Relaxed point defects in W5Se10Hf3F6Cl6 (Amm2)

Each is one defect in a periodic cell, named by the atoms that it adds and removes. Nearby atoms may have rearranged, and its site needn't be the most stable one. Unless it was free, the lattice is the bulk crystal's, which may come from another functional.

Cl in place of one W atom (Cl19F18Hf9Se30W14, charge +1), relaxed in r2SCAN+rVV10:
90
Lattice="0 8.3804 8.6223 0 8.3804 -8.6223 -14.528 0 0" pbc="T T T"
Cl -9.591 8.378 -8.324
Cl -4.939 8.38 -8.322
Hf -7.265 8.379 -8.061
Se -12.877 8.378 -6.715
Se -1.657 8.379 -6.719
F -7.265 7.127 -6.472
F -7.267 9.631 -6.471
W -0.005 6.703 -5.787
W -0.003 10.076 -5.791
Cl -9.61 5.549 -5.181
Cl -4.923 5.549 -5.177
Hf -7.266 5.554 -5.199
Cl -9.611 11.214 -5.189
Hf -7.267 11.206 -5.202
Cl -4.923 11.213 -5.19
Se -1.644 6.708 -3.857
Se -12.855 10.114 -3.904
Se -1.681 10.12 -3.909
Se -12.905 6.706 -3.847
F -7.269 6.725 -3.537
F -7.268 10.037 -3.538
W -0.01 4.877 -2.928
W -0.009 8.533 -2.918
W -0.001 11.776 -2.939
Cl -9.593 8.38 -2.599
Cl -4.945 8.38 -2.607
Cl -9.61 2.813 -2.296
Hf -7.266 2.817 -2.318
Cl -4.921 2.809 -2.298
Hf -7.268 8.38 -2.329
Cl -9.607 13.941 -2.296
Hf -7.264 13.942 -2.319
Cl -4.92 13.94 -2.296
F -7.262 4.494 -1.189
Cl -0.03 6.704 -1.227
F -7.264 12.266 -1.185
Se -12.866 1.562 -1.019
Se -1.668 1.558 -1.02
Se -12.808 4.711 -1.04
Se -1.749 4.694 -1.045
Se -12.809 8.697 -1.018
Se -1.743 8.715 -1.024
Se -12.866 11.846 -1.028
Se -1.666 11.849 -1.031
Se -12.863 15.087 -0.983
Se -1.665 15.087 -0.986
F -7.265 1.651 -0.651
F -7.265 7.132 -0.737
F -7.265 9.63 -0.737
F -7.264 15.109 -0.652
W -0.006 3.216 -0.101
W -0.004 10.196 -0.09
W -0.001 13.454 -0.029
W -0.001 16.716 -0.021
Hf -7.266 5.569 0.549
Cl -9.609 5.566 0.555
Cl -4.922 5.569 0.564
Cl -9.609 11.191 0.561
Hf -7.264 11.191 0.55
Cl -4.919 11.19 0.561
F -7.267 3.891 1.68
F -7.264 12.869 1.681
Se -12.906 3.381 1.861
Se -1.626 3.386 1.863
Se -12.884 6.709 1.909
Se -1.616 6.71 1.892
Se -12.903 10.028 1.873
Se -1.625 10.023 1.876
Se -12.876 13.412 1.891
Se -1.657 13.41 1.888
F -7.268 6.724 2.224
F -7.264 10.039 2.225
W -0.002 11.717 2.826
W -14.524 5.08 2.873
W -14.523 8.331 2.885
Cl -9.588 8.389 3.17
Cl -4.942 8.385 3.167
Hf -7.265 8.38 3.435
F -7.265 4.493 4.566
F -7.266 12.265 4.566
Se -12.856 11.674 4.707
Se -1.68 11.667 4.703
Se -12.859 5.05 4.757
Se -1.665 5.053 4.753
Se -12.856 8.356 4.773
Se -1.668 8.354 4.769
F -7.264 7.128 5.026
F -7.265 9.631 5.028
W -14.526 6.703 5.722
W -0.001 10.012 5.687

Cl in place of one W atom (Cl19F18Hf9Se30W14, charge -1), loosely relaxed in r2SCAN+rVV10:
90
Lattice="0 8.3804 8.6223 0 8.3804 -8.6223 -14.528 0 0" pbc="T T T"
Cl -9.593 8.373 -8.285
Cl -4.934 8.375 -8.283
Hf -7.264 8.378 -8.06
Se -12.867 8.376 -6.691
Se -1.639 8.373 -6.705
F -7.262 7.11 -6.491
F -7.266 9.645 -6.491
W -14.521 6.703 -5.757
W -14.525 10.086 -5.792
Cl -9.602 5.549 -5.182
Cl -4.919 5.546 -5.186
Hf -7.261 5.553 -5.205
Cl -9.608 11.216 -5.191
Hf -7.267 11.205 -5.21
Cl -4.925 11.214 -5.194
Se -1.645 6.709 -3.851
Se -12.871 10.115 -3.896
Se -1.664 10.132 -3.906
Se -12.921 6.707 -3.788
F -7.262 6.754 -3.575
F -7.265 10.003 -3.578
W -0.018 4.87 -2.883
W -0.016 8.542 -2.873
W -14.521 11.795 -2.927
Cl -9.588 8.375 -2.597
Cl -4.943 8.375 -2.593
Cl -9.602 2.788 -2.307
Hf -7.264 2.811 -2.324
Cl -4.922 2.785 -2.299
Hf -7.268 8.379 -2.335
Cl -9.602 13.943 -2.298
Hf -7.261 13.946 -2.328
Cl -4.921 13.945 -2.299
F -7.263 4.469 -1.174
Cl -0.19 6.705 -1.235
F -7.262 12.292 -1.17
Se -12.748 4.658 -1.066
Se -12.864 1.544 -1.002
Se -1.649 1.511 -1.004
Se -1.797 4.577 -1.041
Se -12.754 8.754 -1.04
Se -1.793 8.837 -1.021
Se -12.865 11.87 -1.011
Se -1.646 11.904 -1.015
Se -12.842 15.091 -0.991
Se -1.656 15.09 -0.987
F -7.267 7.12 -0.758
F -7.266 9.645 -0.761
F -7.264 1.61 -0.688
F -7.262 15.15 -0.696
W -0.01 3.204 -0.116
W -0.01 10.213 -0.106
W -14.512 13.485 -0.016
W -14.513 16.692 -0.008
Hf -7.269 5.572 0.539
Hf -7.263 11.189 0.539
Cl -9.607 5.568 0.558
Cl -4.928 5.571 0.561
Cl -9.604 11.197 0.56
Cl -4.92 11.189 0.553
F -7.266 3.914 1.696
F -7.26 12.844 1.698
Se -12.914 3.396 1.85
Se -1.62 3.387 1.861
Se -12.919 6.71 1.869
Se -1.659 6.709 1.913
Se -12.916 10.014 1.866
Se -1.621 10.022 1.874
Se -12.866 13.415 1.915
Se -1.642 13.418 1.899
F -7.266 6.765 2.181
F -7.263 9.998 2.178
W 0.001 11.709 2.824
W -0.004 5.093 2.865
W -0.006 8.317 2.879
Cl -9.591 8.392 3.202
Cl -4.937 8.393 3.203
Hf -7.264 8.381 3.43
F -7.263 4.472 4.581
F -7.26 12.284 4.582
Se -12.861 5.051 4.746
Se -12.873 11.676 4.713
Se -1.664 11.658 4.705
Se -1.657 5.055 4.755
Se -12.859 8.358 4.762
Se -1.661 8.353 4.773
F -7.263 7.113 5.002
F -7.262 9.641 5.006
W -14.518 6.705 5.722
W -14.522 9.996 5.698

Cl in place of one W atom (Cl19F18Hf9Se30W14, charge +2, atomic moments summing to 0.6 μB), loosely relaxed in r2SCAN+rVV10:
90
Lattice="0 8.3804 8.6223 0 8.3804 -8.6223 -14.528 0 0" pbc="T T T"
Cl -9.6 8.365 -8.3
Cl -4.93 8.364 -8.304
Hf -7.265 8.373 -8.071
Se -12.898 8.397 -6.731
Se -1.639 8.398 -6.73
F -7.262 7.12 -6.484
F -7.262 9.635 -6.49
W -0.004 6.717 -5.784
W -0.003 10.046 -5.68
Cl -4.917 5.544 -5.174
Cl -9.612 5.55 -5.18
Hf -7.265 5.553 -5.208
Cl -9.612 11.232 -5.226
Hf -7.259 11.21 -5.226
Cl -4.906 11.228 -5.229
Se -12.852 6.767 -3.899
Se -1.684 6.77 -3.9
Se -12.844 10.077 -3.831
Se -1.689 10.078 -3.831
F -7.264 6.747 -3.562
F -7.261 10.022 -3.578
W -0.006 5.18 -2.935
W -0.003 8.426 -2.919
W -0.002 11.733 -2.903
Cl -9.597 8.392 -2.591
Cl -4.931 8.39 -2.586
Cl -9.616 2.808 -2.29
Hf -7.267 2.811 -2.329
Cl -4.919 2.806 -2.295
Hf -7.264 8.388 -2.345
Cl -9.61 13.934 -2.31
Hf -7.263 13.939 -2.332
Cl -4.915 13.94 -2.305
Cl -0.01 3.353 -1.188
F -7.263 4.487 -1.196
F -7.263 12.274 -1.186
Se -12.809 1.368 -1.033
Se -1.733 1.363 -1.033
Se -12.81 5.339 -1.044
Se -1.732 5.344 -1.046
Se -12.864 8.484 -1
Se -1.673 8.486 -1.001
Se -12.871 11.736 -0.983
Se -1.663 11.736 -0.984
Se -12.862 14.989 -1.005
Se -1.673 14.988 -1.006
F -7.266 7.133 -0.759
F -7.266 9.64 -0.757
F -7.266 1.625 -0.676
F -7.266 15.124 -0.681
W -0.005 6.836 -0.079
W -0.005 16.632 -0.076
W -0.003 10.097 -0.013
W -0.004 13.374 -0.019
Cl -9.612 5.571 0.549
Hf -7.264 5.575 0.527
Hf -7.265 11.19 0.54
Cl -4.916 5.579 0.551
Cl -9.613 11.191 0.565
Cl -4.918 11.187 0.568
F -7.26 3.903 1.664
F -7.264 12.861 1.682
Se -13.035 3.352 1.861
Se -1.493 3.352 1.857
Se -12.894 6.692 1.883
Se -1.641 6.691 1.885
Se -12.874 10.059 1.907
Se -1.659 10.058 1.907
Se -12.876 13.403 1.896
Se -1.659 13.402 1.896
F -7.267 6.743 2.19
F -7.268 10.009 2.195
W -0.003 8.366 2.841
W -0.004 11.732 2.835
W -0.002 5.043 2.933
Cl -9.599 8.37 3.183
Cl -4.934 8.373 3.18
Hf -7.267 8.376 3.424
F -7.258 4.481 4.561
F -7.269 12.27 4.566
Se -12.853 8.321 4.73
Se -1.682 8.318 4.728
Se -12.846 5.008 4.78
Se -1.685 5.006 4.78
Se -12.903 11.733 4.766
Se -1.637 11.734 4.764
F -7.264 7.119 5.009
F -7.268 9.633 5.008
W -0.003 6.66 5.702
W -0.006 9.908 5.695

Se in place of one F atom (Cl18F17Hf9Se31W15, charge -1), loosely relaxed in r2SCAN+rVV10:
90
Lattice="0 8.3804 8.6223 0 8.3804 -8.6223 -14.528 0 0" pbc="T T T"
Cl -9.598 8.389 -8.353
Cl -4.941 8.427 -8.276
Hf -7.272 8.208 -8.038
Se -12.877 8.379 -6.749
Se -1.652 8.379 -6.748
W -0.001 6.702 -5.798
W -0.001 10.059 -5.801
Cl -4.945 11.356 -5.557
Se -7.334 8.69 -5.478
Cl -9.62 5.747 -5.207
Hf -7.27 5.782 -5.165
Cl -4.92 5.794 -5.217
Hf -7.271 11.291 -5.234
Se -12.878 6.71 -3.877
Se -1.653 6.712 -3.878
Se -12.876 10.058 -3.883
Se -1.654 10.058 -3.883
F -7.257 4.186 -3.815
F -7.269 6.697 -3.294
F -7.267 10.668 -3.27
W -0.003 5.031 -2.933
W -0.002 8.385 -2.922
W -0.002 11.733 -2.933
Cl -9.613 8.697 -2.583
Cl -4.925 8.7 -2.615
Hf -7.267 8.626 -2.52
Cl -9.609 2.674 -2.374
Cl -4.916 2.663 -2.366
Cl -9.553 13.395 -2.385
Cl -4.954 13.378 -2.387
Hf -7.252 13.816 -2.358
Hf -7.262 2.783 -2.346
F -7.261 4.397 -1.139
Se -12.881 1.672 -1.005
Se -1.654 1.671 -1.003
Se -12.882 5.027 -1.015
Se -1.655 5.029 -1.016
Se -12.879 8.379 -1
Se -1.655 8.38 -1.002
Se -12.879 11.729 -1.013
Se -1.653 11.73 -1.013
Se -12.876 15.083 -1.007
Se -1.655 15.084 -1.006
F -7.238 15.322 -1.032
F -7.258 7.342 -0.845
F -7.261 9.854 -0.847
F -7.267 1.519 -0.724
F -7.256 12.672 -0.667
W -0.004 3.351 -0.062
W -0.004 6.702 -0.051
W -0.002 13.407 -0.057
W -0.003 10.056 -0.049
Cl -9.605 5.841 0.345
Hf -7.262 5.705 0.395
Cl -4.918 5.834 0.353
Cl -9.613 11.163 0.713
Hf -7.26 11.184 0.687
Cl -4.907 11.153 0.716
F -7.271 14.729 1.421
F -7.263 4.033 1.586
Se -12.884 3.354 1.855
Se -1.65 3.354 1.857
Se -12.878 6.707 1.868
Se -1.657 6.706 1.868
Se -12.881 10.051 1.872
Se -1.654 10.051 1.87
Se -12.88 13.406 1.86
Se -1.653 13.408 1.86
F -7.266 9.589 1.955
F -7.264 6.688 2.172
F -7.258 12.407 2.296
W -0.002 5.031 2.814
W -0.003 8.378 2.828
W -0.004 11.731 2.817
Cl -9.597 3.045 3.078
Cl -9.608 8.175 3.38
Cl -4.917 8.179 3.371
Hf -7.263 8.254 3.46
F -7.251 4.698 4.349
Se -12.88 5.029 4.732
Se -1.652 5.029 4.732
Se -12.882 11.735 4.734
Se -1.655 11.736 4.733
Se -12.883 8.382 4.75
Se -1.651 8.382 4.75
F -7.262 9.8 4.756
F -7.256 7.127 5.131
W -0.002 6.702 5.699
W -0.004 10.061 5.7
W -0.001 8.377 8.575

Se in place of one Cl atom (Cl17F18Hf9Se31W15, charge -1), loosely relaxed in r2SCAN+rVV10:
90
Lattice="0 8.3804 8.6223 0 8.3804 -8.6223 -14.528 0 0" pbc="T T T"
Se -9.784 8.375 -8.397
Cl -5.004 8.386 -8.385
Hf -7.444 8.378 -8.087
Se -12.882 8.38 -6.753
Se -1.66 8.38 -6.757
F -7.257 7.124 -6.444
F -7.265 9.633 -6.442
W -0.004 6.706 -5.805
W -0.004 10.054 -5.805
Cl -9.598 5.511 -5.158
Cl -4.909 5.512 -5.15
Hf -7.256 5.572 -5.21
Hf -7.26 11.185 -5.21
Cl -4.913 11.244 -5.15
Cl -9.601 11.248 -5.147
Se -12.876 6.707 -3.887
Se -1.651 6.707 -3.883
Se -12.877 10.054 -3.887
Se -1.65 10.053 -3.883
F -7.26 6.718 -3.518
F -7.259 10.04 -3.515
W -14.526 5.03 -2.933
W -14.526 8.38 -2.926
W -14.526 11.731 -2.933
Cl -9.588 8.377 -2.584
Cl -4.936 8.376 -2.579
Cl -4.902 2.907 -2.363
Cl -4.9 13.852 -2.365
Hf -7.25 2.824 -2.312
Cl -9.59 2.9 -2.349
Hf -7.263 8.379 -2.327
Cl -9.588 13.861 -2.345
Hf -7.247 13.934 -2.314
F -7.252 4.519 -1.189
F -7.25 12.239 -1.191
Se -12.879 1.675 -1.01
Se -1.657 1.672 -1.009
Se -12.875 5.025 -1.018
Se -1.649 5.028 -1.018
Se -12.873 8.38 -1.005
Se -1.645 8.38 -1.003
Se -12.875 11.735 -1.018
Se -1.649 11.732 -1.018
Se -12.878 15.085 -1.009
Se -1.658 15.087 -1.008
F -7.238 1.716 -0.662
F -7.263 7.137 -0.726
F -7.264 9.62 -0.727
F -7.232 15.044 -0.663
W -0.002 3.349 -0.06
W -14.523 6.702 -0.053
W -14.523 10.058 -0.052
W -0.002 13.41 -0.06
Cl -9.603 5.593 0.562
Hf -7.261 5.564 0.553
Cl -4.918 5.6 0.569
Cl -9.601 11.167 0.562
Hf -7.259 11.194 0.551
Cl -4.916 11.152 0.563
F -7.258 3.899 1.683
F -7.251 12.859 1.681
Se -12.876 3.349 1.855
Se -1.652 3.353 1.856
Se -12.872 6.705 1.867
Se -1.644 6.706 1.866
Se -12.872 10.056 1.867
Se -1.644 10.054 1.867
Se -12.876 13.411 1.855
Se -1.652 13.407 1.856
F -7.264 6.726 2.226
F -7.263 10.034 2.226
W -14.525 5.026 2.816
W -14.522 8.38 2.824
W -14.525 11.734 2.817
Cl -4.941 8.38 3.146
Cl -9.582 8.381 3.157
Hf -7.261 8.38 3.446
F -7.257 4.494 4.547
F -7.257 12.267 4.549
Se -12.875 5.027 4.731
Se -1.648 5.025 4.73
Se -12.875 8.38 4.748
Se -1.646 8.38 4.745
Se -12.875 11.733 4.732
Se -1.648 11.735 4.73
F -7.251 7.124 5.022
F -7.252 9.635 5.022
W -0.001 6.701 5.696
W -0.001 10.059 5.697
W -0.001 8.379 8.57

Se in place of one Hf atom (Cl18F18Hf8Se31W15, charge -2), loosely relaxed in r2SCAN+rVV10:
90
Lattice="0 8.3804 8.6223 0 8.3804 -8.6223 -14.528 0 0" pbc="T T T"
Cl -5.49 8.342 -8.365
Cl -8.904 8.158 -8.277
Se -12.884 8.372 -6.745
Se -1.661 8.374 -6.745
F -7.335 9.822 -6.524
F -6.946 6.973 -6.26
W -0.01 6.694 -5.791
W -0.009 10.054 -5.792
Hf -7.273 11.165 -5.223
Cl -4.894 11.241 -5.053
Hf -7.218 5.61 -5.007
Cl -9.598 5.678 -4.968
Cl -9.633 11.381 -4.93
Cl -4.928 5.256 -4.453
F -7.183 12.878 -3.979
Se -12.885 6.702 -3.871
Se -1.664 6.703 -3.873
Se -12.882 10.043 -3.873
Se -1.662 10.047 -3.871
F -7.276 9.906 -3.607
F -7.273 6.972 -3.469
W -0.012 5.019 -2.928
W -0.01 8.373 -2.913
W -0.006 11.724 -2.926
Hf -7.319 2.804 -2.273
Cl -9.634 8.556 -2.273
Cl -4.92 8.576 -2.271
Hf -7.229 13.891 -2.282
Cl -9.545 14.319 -2.25
Cl -5.008 2.37 -2.206
Cl -4.913 14.318 -2.227
Cl -9.607 2.282 -2.083
Hf -7.277 8.498 -2.147
F -7.288 4.832 -1.827
F -7.259 11.891 -1.725
Se -12.891 1.665 -0.998
Se -1.66 1.665 -0.999
Se -12.888 5.018 -1.012
Se -1.665 5.019 -1.013
Se -12.886 8.368 -0.992
Se -1.664 8.37 -0.99
Se -12.881 11.723 -1.009
Se -1.66 11.722 -1.011
Se -12.885 15.077 -0.999
Se -1.657 15.077 -0.999
F -7.258 7.083 -0.725
F -7.294 9.71 -0.547
F -7.287 3.203 -0.209
F -7.222 13.6 -0.2
W -0.012 3.345 -0.051
W -0.011 6.691 -0.045
W -0.008 10.049 -0.045
W -0.009 13.399 -0.049
Hf -7.271 5.27 0.271
Cl -4.909 5.343 0.305
Cl -9.634 5.377 0.314
Cl -4.881 11.442 0.405
Hf -7.244 11.564 0.391
Cl -9.608 11.546 0.471
F -7.257 6.836 1.824
Se -12.882 3.345 1.866
Se -1.663 3.346 1.869
Se -12.881 6.696 1.871
Se -1.664 6.696 1.873
Se -12.881 10.048 1.872
Se -1.663 10.048 1.873
Se -12.883 13.399 1.87
Se -1.662 13.399 1.871
F -7.276 4.278 2.038
F -7.264 10.021 1.97
F -7.17 12.633 2.108
W -0.007 5.021 2.822
W -0.008 8.372 2.828
W -0.009 11.722 2.825
Cl -9.628 8.354 3.053
Cl -4.901 8.396 3.064
Hf -7.265 8.369 3.207
F -7.496 12.116 4.607
Se -12.881 5.02 4.74
Se -1.66 5.019 4.741
Se -1.663 8.371 4.749
Se -12.882 11.724 4.742
Se -1.664 11.721 4.741
F -7.237 7.021 4.756
Se -12.882 8.373 4.75
F -7.298 9.624 4.84
W -0.007 6.695 5.7
W -0.009 10.048 5.701
Se -7.232 8.327 7.63
W -0.009 8.37 8.581

Se in place of one Hf atom (Cl18F18Hf8Se31W15, charge -4), loosely relaxed in r2SCAN+rVV10:
90
Lattice="0 8.3804 8.6223 0 8.3804 -8.6223 -14.528 0 0" pbc="T T T"
Se -12.871 8.377 -6.748
Se -1.646 8.379 -6.746
F -6.947 6.884 -6.292
F -7.355 9.797 -6.275
W -14.524 6.699 -5.788
W -14.52 10.054 -5.79
Cl -9.591 5.671 -5.235
Hf -7.202 5.495 -5.052
Hf -7.293 11.175 -5.006
Cl -4.907 11.219 -4.822
Cl -4.836 5.291 -4.7
Cl -9.672 11.314 -4.718
Se -12.87 6.701 -3.868
Se -1.652 6.709 -3.872
Se -12.869 10.043 -3.868
Se -1.644 10.049 -3.871
F -7.304 6.824 -3.479
F -7.284 9.799 -3.469
W -0.003 5.028 -2.916
W -14.524 8.376 -2.91
W -14.516 11.729 -2.925
Cl -9.793 3.678 -2.355
Cl -4.81 13.916 -2.342
Hf -7.619 2.554 -2.192
Cl -5.215 2.685 -2.174
Cl -9.662 8.327 -2.233
Cl -4.925 8.269 -2.236
Hf -7.166 14.118 -2.202
Hf -7.293 8.302 -2.107
Cl -9.54 14.068 -2.08
F -7.21 11.968 -1.712
F -7.233 4.79 -1.636
Se -12.875 1.682 -1
Se -1.657 1.676 -0.997
Se -12.878 5.033 -1.002
Se -1.659 5.027 -1.003
Se -12.882 8.377 -0.983
Se -1.652 8.382 -0.99
Se -12.868 11.731 -1.007
Se -1.645 11.736 -1.014
Se -12.871 15.09 -0.996
Se -1.643 15.083 -1.002
F -7.26 9.696 -0.678
F -7.312 7.025 -0.584
F -7.586 3.083 -0.142
F -7.125 13.597 -0.141
Cl -4.738 16.519 -0.109
W 0 3.353 -0.047
W -0.006 6.702 -0.036
W 0 10.061 -0.039
W -14.521 13.407 -0.047
Hf -7.334 5.117 0.324
Hf -7.212 11.553 0.296
Cl -4.852 11.295 0.439
Cl -9.581 11.41 0.446
Cl -4.966 5.278 0.553
Cl -9.667 5.453 0.654
F -7.268 9.896 1.838
Se -1.648 3.349 1.875
Se -12.869 3.351 1.869
Se -12.874 6.709 1.876
Se -1.659 6.702 1.883
F -7.258 6.785 1.923
Se -12.876 10.06 1.878
Se -1.662 10.054 1.875
Se -12.875 13.403 1.872
Se -1.656 13.414 1.865
F -7.301 4.147 2.129
F -7.175 12.475 2.108
W -14.52 5.03 2.826
W -0.002 8.382 2.834
W -0.01 11.731 2.829
Cl -9.689 8.354 3.017
Hf -7.307 8.363 3.174
Cl -4.92 8.422 3.174
F -7.261 4.599 4.703
Se -12.864 5.026 4.742
Se -1.64 5.023 4.741
F -7.441 9.701 4.698
Se -12.883 11.735 4.738
F -7.406 12.15 4.709
F -7.293 7.065 4.763
Se -12.873 8.385 4.753
Se -1.652 8.377 4.76
Se -1.662 11.732 4.75
W -14.518 6.701 5.704
W 0 10.059 5.708
Cl -9.286 9.1 6.969
Se -6.885 8.289 7.734
W 0.001 8.383 8.576

Se in place of one Hf atom (Cl18F18Hf8Se31W15, charge -3, atomic moments summing to 0.7 μB), loosely relaxed in r2SCAN+rVV10:
90
Lattice="0 8.3804 8.6223 0 8.3804 -8.6223 -14.528 0 0" pbc="T T T"
Se -12.883 8.363 -6.751
Se -1.666 8.378 -6.752
F -7.184 7.022 -6.508
F -7.649 9.886 -6.432
W -0.02 6.691 -5.799
W -0.004 10.047 -5.798
Cl -9.627 5.605 -5.226
Hf -7.238 5.635 -5.235
Hf -7.464 11.199 -5.106
Cl -5.079 11.123 -5.042
Cl -4.871 5.464 -4.877
Cl -9.815 11.422 -4.699
F -7.352 4.01 -3.924
Se -12.893 6.692 -3.876
Se -1.678 6.701 -3.88
Se -12.883 10.025 -3.873
Se -1.665 10.047 -3.881
F -7.28 6.907 -3.624
F -7.434 9.859 -3.528
W -0.028 5.017 -2.934
W -0.02 8.366 -2.918
W 0.001 11.718 -2.934
Cl -4.759 13.714 -2.541
Cl -9.879 3.414 -2.372
Cl -4.96 8.425 -2.383
Cl -9.676 8.165 -2.311
Hf -7.548 2.939 -2.215
Hf -7.318 8.338 -2.196
Hf -7.1 13.941 -2.185
Cl -5.181 2.648 -2.077
Cl -9.422 14.324 -1.927
F -7.294 4.998 -1.664
F -7.265 11.894 -1.732
Se -12.888 1.665 -1.01
Se -1.67 1.66 -1.002
Se -12.896 5.022 -1.019
Se -1.677 5.016 -1.011
Se -12.898 8.369 -0.994
Se -1.677 8.371 -0.996
Se -12.882 11.718 -1.01
Se -1.667 11.726 -1.025
Se -12.878 15.076 -1.003
Se -1.651 15.074 -1.026
F -7.405 9.677 -0.711
F -7.187 7.173 -0.568
F -7.53 3.343 -0.12
W -0.015 3.342 -0.058
W -0.013 13.397 -0.059
F -7.059 13.472 -0.116
W -0.021 6.691 -0.047
W -0.021 10.05 -0.05
Hf -7.244 11.45 0.332
Hf -7.334 5.336 0.394
Cl -4.89 11.135 0.362
Cl -9.684 5.674 0.491
Cl -9.616 11.465 0.461
Cl -4.959 5.318 0.567
Cl -4.609 15.194 0.559
Se -12.877 3.338 1.852
Se -1.659 3.343 1.868
Se -12.882 6.703 1.863
Se -1.668 6.69 1.878
F -7.321 9.877 1.879
Se -1.68 10.039 1.866
Se -12.894 10.05 1.87
Se -12.895 13.393 1.867
Se -1.681 13.404 1.853
F -7.248 6.883 2.009
F -7.457 4.292 2.139
F -7.156 12.459 2.101
W -14.523 5.017 2.814
W -0.015 8.371 2.826
W -0.034 11.722 2.812
Cl -9.666 8.307 3.26
Hf -7.293 8.432 3.342
Cl -4.916 8.524 3.272
F -7.353 4.593 4.678
Se -12.863 5.014 4.733
Se -1.642 5.014 4.728
Se -12.883 8.38 4.743
F -7.429 9.909 4.737
Se -12.91 11.724 4.724
Se -1.687 11.719 4.737
Se -1.665 8.36 4.751
F -7.158 7.144 4.951
W -14.521 6.69 5.69
W -0.021 10.047 5.697
Cl -8.311 9.162 7.402
Se -6.054 7.865 7.893
W -0.011 8.369 8.573

Se in place of one W atom (Cl18F18Hf9Se31W14, charge +2, atomic moments summing to 1.7 μB), relaxed in r2SCAN+rVV10:
90
Lattice="0 8.3804 8.6223 0 8.3804 -8.6223 -14.528 0 0" pbc="T T T"
Cl -9.596 8.379 -8.308
Cl -4.931 8.381 -8.309
Hf -7.263 8.381 -8.063
Se -12.898 8.383 -6.641
Se -1.624 8.383 -6.639
F -7.262 7.126 -6.476
F -7.263 9.635 -6.475
W -14.524 6.677 -5.685
W -14.524 10.084 -5.684
Cl -9.611 5.55 -5.184
Hf -7.262 5.557 -5.203
Cl -4.913 5.55 -5.183
Cl -9.611 11.213 -5.183
Hf -7.262 11.204 -5.202
Cl -4.913 11.21 -5.184
Se -12.844 6.711 -3.828
Se -1.677 6.712 -3.829
Se -12.845 10.049 -3.827
Se -1.677 10.049 -3.827
F -7.262 6.733 -3.544
F -7.263 10.028 -3.544
W -14.525 5.045 -2.926
W -14.525 8.381 -2.902
W -14.525 11.715 -2.922
Cl -9.594 8.381 -2.585
Cl -4.932 8.381 -2.583
Cl -9.613 2.828 -2.304
Hf -7.264 2.819 -2.322
Cl -4.915 2.824 -2.306
Hf -7.263 8.38 -2.329
Cl -9.612 13.933 -2.303
Hf -7.262 13.942 -2.321
Cl -4.913 13.937 -2.302
F -7.262 4.49 -1.183
F -7.262 12.271 -1.183
Se -12.895 1.786 -1.077
Se -1.63 1.787 -1.077
Se -12.894 14.971 -1.081
Se -1.631 14.97 -1.081
Se -12.841 5.082 -1.03
Se -1.682 5.082 -1.031
Se -12.872 8.38 -0.98
Se -1.651 8.38 -0.982
Se -12.839 11.677 -1.028
Se -1.684 11.678 -1.029
F -7.264 1.642 -0.664
F -7.263 7.129 -0.738
F -7.263 9.633 -0.739
F -7.263 15.119 -0.664
W -14.525 3.473 -0.103
W -14.525 13.281 -0.096
W -14.526 6.707 -0.045
W -14.526 10.053 -0.044
Hf -7.262 5.569 0.548
Hf -7.262 11.192 0.548
Cl -9.61 5.563 0.567
Cl -4.914 5.565 0.568
Cl -9.61 11.197 0.57
Cl -4.914 11.195 0.568
F -7.262 3.895 1.685
F -7.261 12.866 1.684
Se -12.887 3.333 1.839
Se -1.632 3.331 1.838
Se -12.884 13.426 1.842
Se -1.637 13.428 1.842
Se -12.87 6.705 1.869
Se -1.656 6.705 1.869
Se -12.868 10.055 1.87
Se -1.659 10.055 1.869
F -7.263 6.735 2.213
F -7.263 10.025 2.214
W -14.526 5.014 2.799
W 0.001 8.38 2.812
W -14.526 11.745 2.799
Cl -9.594 8.379 3.182
Cl -4.932 8.38 3.185
Hf -7.264 8.38 3.434
F -7.261 4.489 4.567
F -7.263 12.271 4.565
Se -12.844 4.969 4.682
Se -1.679 4.968 4.682
Se -12.844 11.788 4.684
Se -1.679 11.789 4.685
Se -12.898 8.38 4.751
Se -1.627 8.38 4.752
F -7.264 7.126 5.023
F -7.265 9.634 5.023
W -14.526 6.594 5.59
W -14.526 10.163 5.598
Se -0.002 8.355 8.522
